Relaxed structures: P-4m2 HgCdTe2(001) [zincblende (100)] on P63/mmc LiO(10-12)

4 cells of HgCdTe2(001) on 3 of LiO(10-12), with [010] along [10-1-1]; the film is strained by +0.9% and +0.6% in the plane and −1.1% along its normal. The learned potential PET-MAD placed the film on the substrate, for up to three pairs of terminations. DFT then relaxed up to 6 Å on each side of the interface, with the rest of the substrate held and the rest of the film rigid, and the same atoms of each slab alone.

The interface (16 Cd, 16 Hg, 96 Li, 96 O and 32 Te atoms), relaxed in r2SCAN+rVV10:
256
Lattice="0 9.2752 0 -9.3014 0 0 0 0 56" pbc="T T F"
O -9.299 1.157 7.135
O -6.198 1.157 7.135
O -3.098 1.157 7.135
Li -7.743 5.266 7.361
Li -4.643 5.266 7.361
Li -1.542 5.266 7.361
O -9.292 6.235 7.623
O -6.191 6.235 7.623
O -3.091 6.235 7.623
Li -7.757 7.879 7.782
Li -4.657 7.879 7.782
Li -1.556 7.879 7.782
O -6.203 9.116 7.895
O -3.103 9.116 7.895
O -0.003 9.116 7.895
Li -7.75 0.949 8.014
Li -4.65 0.949 8.014
Li -1.549 0.949 8.014
Li -9.297 2.794 8.054
Li -6.197 2.794 8.054
Li -3.096 2.794 8.054
O -9.295 4.901 8.393
O -6.194 4.901 8.393
O -3.094 4.901 8.393
O -7.747 2.675 9.219
O -4.646 2.675 9.219
O -1.546 2.675 9.219
Li -9.299 6.639 9.53
Li -6.198 6.639 9.53
Li -3.098 6.639 9.53
O -7.749 7.758 9.87
O -4.648 7.758 9.87
O -1.548 7.758 9.87
Li -6.206 9.221 9.902
Li -3.105 9.221 9.902
Li -0.005 9.221 9.902
O -7.751 1.393 10.037
O -4.651 1.393 10.037
O -1.55 1.393 10.037
Li -7.755 4.547 9.993
Li -4.654 4.547 9.993
Li -1.554 4.547 9.993
Li -6.201 2.482 10.387
Li -3.1 2.482 10.387
Li 0 2.482 10.387
O -7.749 6.489 10.716
O -4.649 6.489 10.716
O -1.548 6.489 10.716
O -9.3 4.193 11.334
O -6.199 4.193 11.334
O -3.099 4.193 11.334
Li -7.751 8.199 11.759
Li -4.651 8.199 11.759
Li -1.55 8.199 11.759
O -6.201 0.07 12.043
O -3.1 0.07 12.043
O 0 0.07 12.043
Li -7.751 1.502 12.124
Li -4.651 1.502 12.124
Li -1.55 1.502 12.124
Li -6.201 6.14 12.124
Li -3.1 6.14 12.124
Li 0 6.14 12.124
O -6.201 2.934 12.205
O -3.1 2.934 12.205
O 0 2.934 12.205
Li -7.751 4.08 12.489
Li -4.651 4.08 12.489
Li -1.55 4.08 12.489
O -6.201 8.09 12.935
O -3.1 8.09 12.935
O 0 8.09 12.935
O -7.751 5.744 13.503
O -4.651 5.744 13.503
O -1.55 5.744 13.503
Li -6.201 0.479 13.948
Li -3.1 0.479 13.948
Li 0 0.479 13.948
O -7.751 1.625 14.233
O -4.651 1.625 14.233
O -1.55 1.625 14.233
Li -6.201 3.057 14.313
Li -3.1 3.057 14.313
Li 0 3.057 14.313
Li -7.751 7.694 14.313
Li -4.651 7.694 14.313
Li -1.55 7.694 14.313
O -7.751 4.489 14.394
O -4.651 4.489 14.394
O -1.55 4.489 14.394
Li -6.201 5.635 14.678
Li -3.1 5.635 14.678
Li 0 5.635 14.678
O -7.751 0.369 15.124
O -4.651 0.369 15.124
O -1.55 0.369 15.124
O -6.201 7.299 15.692
O -3.1 7.299 15.692
O 0 7.299 15.692
Li -7.751 2.033 16.138
Li -4.651 2.033 16.138
Li -1.55 2.033 16.138
O -6.201 3.179 16.422
O -3.1 3.179 16.422
O 0 3.179 16.422
Li -7.751 4.611 16.503
Li -4.651 4.611 16.503
Li -1.55 4.611 16.503
Li -6.201 9.249 16.503
Li -3.1 9.249 16.503
Li 0 9.249 16.503
O -6.201 6.043 16.583
O -3.1 6.043 16.583
O 0 6.043 16.583
Li -7.751 7.189 16.867
Li -4.651 7.189 16.867
Li -1.55 7.189 16.867
O -6.201 1.924 17.313
O -3.1 1.924 17.313
O 0 1.924 17.313
O -7.751 8.853 17.881
O -4.651 8.853 17.881
O -1.55 8.853 17.881
Li -6.201 3.588 18.327
Li -3.1 3.588 18.327
Li 0 3.588 18.327
O -7.751 4.734 18.611
O -4.651 4.734 18.611
O -1.55 4.734 18.611
Li -7.751 1.528 18.692
Li -4.651 1.528 18.692
Li -1.55 1.528 18.692
Li -6.201 6.166 18.692
Li -3.1 6.166 18.692
Li 0 6.166 18.692
O -7.751 7.598 18.773
O -4.651 7.598 18.773
O -1.55 7.598 18.773
Li -6.201 8.744 19.057
Li -3.1 8.744 19.057
Li 0 8.744 19.057
O -7.751 3.484 19.493
O -4.652 3.479 19.487
O -1.549 3.479 19.487
O -6.195 1.168 20.085
O -3.1 1.169 20.092
O -0.005 1.168 20.085
Li -7.75 5.163 20.465
Li -4.654 5.16 20.451
Li -1.545 5.16 20.451
O -6.194 6.263 20.798
O -3.1 6.269 20.77
O -0.005 6.263 20.798
Li -6.195 3.1 20.878
Li -3.101 3.096 20.892
Li -0.005 3.1 20.878
Li -7.752 7.714 20.902
Li -4.674 7.744 20.889
Li -1.528 7.744 20.889
O -6.2 9.18 20.943
O -3.1 9.179 20.947
O 0 9.18 20.943
Li -7.75 1.026 21.269
Li -4.65 1.035 21.282
Li -1.55 1.036 21.282
O -3.099 5.004 21.621
O -6.187 5.002 21.655
O -0.012 5.002 21.655
O -7.75 2.736 22.358
O -4.655 2.764 22.386
O -1.544 2.765 22.386
Li -3.099 6.759 22.627
Li -4.618 4.788 22.849
Li -1.58 4.788 22.85
Li -6.19 6.725 22.767
Li -0.008 6.725 22.768
Li -7.75 4.819 22.855
O -7.75 7.843 22.858
O -4.643 7.858 22.92
O -1.557 7.858 22.921
Li -9.284 9.123 23.04
Li -6.218 9.123 23.041
Li -3.1 9.156 23.059
O -7.75 1.438 23.177
O -4.662 1.442 23.164
O -1.536 1.441 23.164
Li -9.299 2.433 23.497
Li -6.201 2.433 23.497
Li -3.099 2.372 23.591
O -7.75 6.574 23.688
O -4.605 6.57 23.71
O -1.594 6.571 23.712
Hg -3.102 6.713 25.604
Te -3.102 4.017 25.934
Te -7.755 4.431 25.857
Te -7.756 8.421 26.039
Te -3.106 0.055 26.123
Hg -7.754 1.778 26.177
Cd -5.412 4.229 27.607
Cd -0.794 4.232 27.609
Cd -5.425 8.831 27.667
Cd -0.785 8.835 27.666
Te -5.448 1.922 29.272
Te -0.762 1.924 29.273
Te -5.418 6.507 29.274
Te -0.792 6.512 29.274
Hg -7.756 1.901 30.885
Hg -3.105 1.901 30.885
Hg -7.756 6.539 30.885
Hg -3.105 6.539 30.885
Te -7.756 4.22 32.512
Te -3.105 4.22 32.512
Te -7.756 8.857 32.512
Te -3.105 8.857 32.512
Cd -5.43 4.22 34.126
Cd -0.78 4.22 34.126
Cd -5.43 8.857 34.126
Cd -0.78 8.857 34.126
Te -5.43 1.901 35.74
Te -0.78 1.901 35.74
Te -5.43 6.539 35.74
Te -0.78 6.539 35.74
Hg -7.756 1.901 37.368
Hg -3.105 1.901 37.368
Hg -7.756 6.539 37.368
Hg -3.105 6.539 37.368
Te -7.756 4.22 38.995
Te -3.105 4.22 38.995
Te -7.756 8.857 38.995
Te -3.105 8.857 38.995
Cd -5.43 4.22 40.609
Cd -0.78 4.22 40.609
Cd -5.43 8.857 40.609
Cd -0.78 8.857 40.609
Te -5.43 1.901 42.223
Te -0.78 1.901 42.223
Te -5.43 6.539 42.223
Te -0.78 6.539 42.223
Hg -7.756 1.901 43.851
Hg -3.105 1.901 43.851
Hg -7.756 6.539 43.851
Hg -3.105 6.539 43.851
Te -7.753 4.232 45.485
Te -3.101 4.209 45.484
Te -7.751 8.847 45.484
Te -3.102 8.869 45.485
Cd -5.427 4.225 47.094
Cd -0.775 4.223 47.096
Cd -5.426 8.861 47.096
Cd -0.776 8.863 47.094
Te -5.738 1.906 48.778
Te -0.468 1.903 48.783
Te -5.119 6.541 48.783
Te -1.087 6.543 48.778
Hg -3.104 1.896 48.893
Hg -7.754 6.534 48.893

The strained slab of P-4m2 HgCdTe2(001) [zincblende (100)] alone (16 Cd, 16 Hg and 32 Te atoms), relaxed in r2SCAN+rVV10:
64
Lattice="0 9.2752 0 -9.3014 0 0 0 0 38.4" pbc="T T F"
Hg -7.755 1.913 7.676
Hg -3.104 6.551 7.676
Te -3.104 3.907 7.789
Te -7.755 4.557 7.792
Te -7.755 8.545 7.789
Te -3.105 9.194 7.791
Cd -5.429 4.23 9.462
Cd -0.779 4.23 9.463
Cd -5.43 8.867 9.463
Cd -0.778 8.867 9.462
Te -5.446 1.911 11.096
Te -0.765 1.911 11.096
Te -5.416 6.548 11.096
Te -0.795 6.549 11.096
Hg -7.756 1.913 12.712
Hg -3.106 1.913 12.712
Hg -7.756 6.551 12.712
Hg -3.106 6.551 12.712
Te -7.756 4.232 14.34
Te -3.106 4.232 14.34
Te -7.756 8.87 14.34
Te -3.106 8.87 14.34
Cd -5.431 4.232 15.954
Cd -0.78 4.232 15.954
Cd -5.431 8.87 15.954
Cd -0.78 8.87 15.954
Te -5.431 1.913 17.568
Te -0.78 1.913 17.568
Te -5.431 6.551 17.568
Te -0.78 6.551 17.568
Hg -7.756 1.913 19.195
Hg -3.106 1.913 19.195
Hg -7.756 6.551 19.195
Hg -3.106 6.551 19.195
Te -7.756 4.232 20.823
Te -3.106 4.232 20.823
Te -7.756 8.87 20.823
Te -3.106 8.87 20.823
Cd -5.431 4.232 22.437
Cd -0.78 4.232 22.437
Cd -5.431 8.87 22.437
Cd -0.78 8.87 22.437
Te -5.431 1.913 24.051
Te -0.78 1.913 24.051
Te -5.431 6.551 24.051
Te -0.78 6.551 24.051
Hg -7.756 1.913 25.678
Hg -3.106 1.913 25.678
Hg -7.756 6.551 25.678
Hg -3.106 6.551 25.678
Te -7.754 4.244 27.312
Te -3.101 4.222 27.312
Te -7.752 8.859 27.312
Te -3.103 8.882 27.312
Cd -5.427 4.238 28.922
Cd -0.776 4.236 28.924
Cd -5.427 8.873 28.924
Cd -0.776 8.875 28.922
Te -5.738 1.918 30.606
Te -0.469 1.916 30.611
Te -5.119 6.553 30.611
Te -1.087 6.555 30.606
Hg -3.104 1.909 30.721
Hg -7.755 6.546 30.721

The interface (16 Cd, 16 Hg, 96 Li, 96 O and 32 Te atoms), relaxed in r2SCAN+rVV10:
256
Lattice="0 9.2752 0 -9.3014 0 0 0 0 56" pbc="T T F"
O -7.748 4.568 6.509
O -4.647 4.568 6.509
O -1.547 4.568 6.509
Li -6.262 2.396 6.72
Li -3.161 2.396 6.72
Li -0.061 2.396 6.72
Li -6.2 5.44 6.724
Li -3.1 5.44 6.724
Li 0.001 5.44 6.724
O -7.8 3.331 7.378
O -4.699 3.331 7.378
O -1.599 3.331 7.378
O -9.287 1.087 8.051
O -6.186 1.087 8.051
O -3.086 1.087 8.051
Li -7.752 4.984 8.43
Li -4.652 4.984 8.43
Li -1.551 4.984 8.43
O -9.298 6.206 8.591
O -6.198 6.206 8.591
O -3.097 6.206 8.591
Li -7.762 7.777 8.796
Li -4.662 7.777 8.796
Li -1.562 7.777 8.796
O -6.206 9.04 8.765
O -3.105 9.04 8.765
O -0.005 9.04 8.765
Li -9.295 2.962 8.918
Li -6.195 2.962 8.918
Li -3.094 2.962 8.918
Li -7.743 0.963 9.02
Li -4.642 0.963 9.02
Li -1.542 0.963 9.02
O -6.205 4.991 9.531
O -3.104 4.991 9.531
O -0.004 4.991 9.531
O -7.746 2.649 10.168
O -4.645 2.649 10.168
O -1.545 2.649 10.168
Li -6.202 6.637 10.542
Li -3.101 6.637 10.542
Li -0.001 6.637 10.542
O -7.75 7.772 10.829
O -4.65 7.772 10.829
O -1.55 7.772 10.829
Li -6.205 9.22 10.869
Li -3.104 9.22 10.869
Li -0.004 9.22 10.869
O -7.75 1.369 10.993
O -4.649 1.369 10.993
O -1.549 1.369 10.993
Li -7.755 4.575 10.97
Li -4.655 4.575 10.97
Li -1.554 4.575 10.97
Li -9.3 2.489 11.321
Li -6.199 2.489 11.321
Li -3.099 2.489 11.321
O -7.751 6.535 11.721
O -4.651 6.535 11.721
O -1.55 6.535 11.721
O -6.201 4.189 12.289
O -3.1 4.189 12.289
O 0 4.189 12.289
Li -7.751 8.199 12.735
Li -4.651 8.199 12.735
Li -1.55 8.199 12.735
O -6.201 0.07 13.019
O -3.1 0.07 13.019
O 0 0.07 13.019
Li -7.751 1.502 13.1
Li -4.651 1.502 13.1
Li -1.55 1.502 13.1
Li -6.201 6.14 13.1
Li -3.1 6.14 13.1
Li 0 6.14 13.1
O -6.201 2.934 13.181
O -3.1 2.934 13.181
O 0 2.934 13.181
Li -7.751 4.08 13.465
Li -4.651 4.08 13.465
Li -1.55 4.08 13.465
O -6.201 8.09 13.91
O -3.1 8.09 13.91
O 0 8.09 13.91
O -7.751 5.744 14.479
O -4.651 5.744 14.479
O -1.55 5.744 14.479
Li -6.201 0.479 14.924
Li -3.1 0.479 14.924
Li 0 0.479 14.924
O -7.751 1.625 15.208
O -4.651 1.625 15.208
O -1.55 1.625 15.208
Li -6.201 3.057 15.289
Li -3.1 3.057 15.289
Li 0 3.057 15.289
Li -7.751 7.694 15.289
Li -4.651 7.694 15.289
Li -1.55 7.694 15.289
O -7.751 4.489 15.37
O -4.651 4.489 15.37
O -1.55 4.489 15.37
Li -6.201 5.635 15.654
Li -3.1 5.635 15.654
Li 0 5.635 15.654
O -7.751 0.369 16.1
O -4.651 0.369 16.1
O -1.55 0.369 16.1
O -6.201 7.299 16.668
O -3.1 7.299 16.668
O 0 7.299 16.668
Li -7.751 2.033 17.113
Li -4.651 2.033 17.113
Li -1.55 2.033 17.113
O -6.201 3.179 17.398
O -3.1 3.179 17.398
O 0 3.179 17.398
Li -7.751 4.611 17.478
Li -4.651 4.611 17.478
Li -1.55 4.611 17.478
Li -6.201 9.249 17.478
Li -3.1 9.249 17.478
Li 0 9.249 17.478
O -6.201 6.043 17.559
O -3.1 6.043 17.559
O 0 6.043 17.559
Li -7.751 7.189 17.843
Li -4.651 7.189 17.843
Li -1.55 7.189 17.843
O -6.201 1.924 18.289
O -3.1 1.924 18.289
O 0 1.924 18.289
O -7.751 8.853 18.857
O -4.651 8.853 18.857
O -1.55 8.853 18.857
Li -6.198 3.58 19.3
Li -3.104 3.58 19.3
Li 0 3.593 19.267
O -7.753 4.734 19.579
O -4.651 4.737 19.584
O -1.549 4.734 19.579
Li -6.199 6.186 19.625
Li -3.103 6.186 19.625
Li 0 6.192 19.635
Li -7.745 1.523 19.749
Li -4.651 1.523 19.738
Li -1.558 1.523 19.748
O -7.756 7.589 19.717
O -4.651 7.587 19.715
O -1.546 7.589 19.717
Li -6.202 8.753 20.018
Li -3.1 8.753 20.018
Li 0 8.768 20.036
O -7.752 3.501 20.48
O -4.651 3.508 20.494
O -1.55 3.501 20.48
O -6.212 1.115 21.109
O -3.091 1.115 21.108
O -0.001 1.144 21.152
Li -7.734 5.218 21.421
Li -4.651 5.226 21.426
Li -1.569 5.217 21.422
Li 0 3.124 21.706
O -6.198 6.34 21.811
O -3.105 6.34 21.811
O -0.001 6.327 21.793
Li -7.75 7.705 21.767
Li -4.651 7.697 21.778
Li -1.553 7.705 21.767
Li -6.176 3.032 21.878
Li -3.127 3.032 21.878
O -6.214 9.076 21.886
O -3.089 9.075 21.886
O -0.001 9.098 21.92
Li -4.652 0.834 22.367
Li -7.737 0.853 22.459
Li -1.567 0.852 22.457
O -0.001 5.076 22.649
O -6.204 5.119 22.705
O -3.099 5.119 22.705
O -4.652 2.784 23.285
O -7.661 2.868 23.378
O -1.645 2.87 23.377
Li -4.652 4.64 23.654
Li -7.761 4.781 23.701
Li -1.542 4.782 23.702
O -4.653 1.494 24.095
Li -0.002 2.566 24.053
O -7.78 1.613 24.235
O -1.527 1.613 24.232
Li -6.156 2.344 24.453
Li -3.15 2.344 24.453
Hg -0.011 1.464 26.319
Te -4.665 8.967 26.476
Te -0.012 4.179 26.619
Hg -4.664 6.346 26.551
Te -0.013 8.092 26.552
Te -4.663 3.703 26.72
Cd -6.995 8.576 28.144
Cd -2.334 8.576 28.143
Cd -7.06 3.934 28.362
Cd -2.265 3.934 28.362
Te -7.004 1.568 29.878
Te -2.324 1.568 29.878
Te -6.973 6.297 29.889
Te -2.355 6.297 29.889
Hg -4.664 1.602 31.498
Hg -0.013 1.602 31.498
Hg -4.664 6.24 31.498
Hg -0.013 6.24 31.498
Te -4.664 3.921 33.126
Te -0.013 3.921 33.126
Te -4.664 8.559 33.126
Te -0.013 8.559 33.126
Cd -6.989 3.921 34.739
Cd -2.339 3.921 34.739
Cd -6.989 8.559 34.739
Cd -2.339 8.559 34.739
Te -6.989 1.602 36.353
Te -2.339 1.602 36.353
Te -6.989 6.24 36.353
Te -2.339 6.24 36.353
Hg -4.664 1.602 37.981
Hg -0.013 1.602 37.981
Hg -4.664 6.24 37.981
Hg -0.013 6.24 37.981
Te -4.664 3.921 39.609
Te -0.013 3.921 39.609
Te -4.664 8.559 39.609
Te -0.013 8.559 39.609
Cd -6.989 3.921 41.222
Cd -2.339 3.921 41.222
Cd -6.989 8.559 41.222
Cd -2.339 8.559 41.222
Te -6.989 1.602 42.836
Te -2.339 1.602 42.836
Te -6.989 6.24 42.836
Te -2.339 6.24 42.836
Hg -4.664 1.602 44.464
Hg -0.013 1.602 44.464
Hg -4.664 6.24 44.464
Hg -0.013 6.24 44.464
Te -4.66 3.911 46.097
Te -0.011 3.933 46.098
Te -0.009 8.548 46.097
Te -4.662 8.57 46.098
Cd -6.986 3.927 47.707
Cd -2.334 3.925 47.71
Cd -6.985 8.562 47.71
Cd -2.335 8.564 47.707
Te -7.296 1.607 49.391
Te -2.027 1.605 49.396
Te -6.678 6.242 49.396
Te -2.646 6.244 49.391
Hg -4.663 1.597 49.506
Hg -0.012 6.235 49.506
